Relaxed structures from a DFT study of the gas-phase addition MoO2F2 + SiH4 → Mo(SiH3O)(OH)F2

They can include metastable forms and fragments. Learned potentials proposed many of the starting structures.

A free molecule (2 F, 4 H, 1 Mo, 2 O and 1 Si atoms, triplet), relaxed in ωB97X-D3(BJ):
10
pbc="F F F"
Mo 1.218 -0.59 -0.347
F -0.312 -1.669 -0.623
F 2.508 -1.562 0.576
O 1.479 -0.301 -2.176
H 0.894 -0.78 -2.782
O 0.372 0.794 0.576
Si -1.202 0.978 1.081
H -2.087 1.112 -0.102
H -1.613 -0.193 1.895
H -1.258 2.211 1.901

A free molecule (2 F, 4 H, 1 Mo, 2 O and 1 Si atoms, singlet), relaxed in ωB97X-D3(BJ):
10
pbc="F F F"
Mo -0.312 -0.274 -1.341
F -1.782 -0.456 -2.458
F 0.117 -1.969 -0.625
O 1.365 -0.239 -2.178
H 1.891 -1.044 -2.039
O -0.425 0.859 0.125
Si -0.249 0.791 1.775
H -0.657 -0.552 2.256
H -1.117 1.837 2.365
H 1.17 1.048 2.121
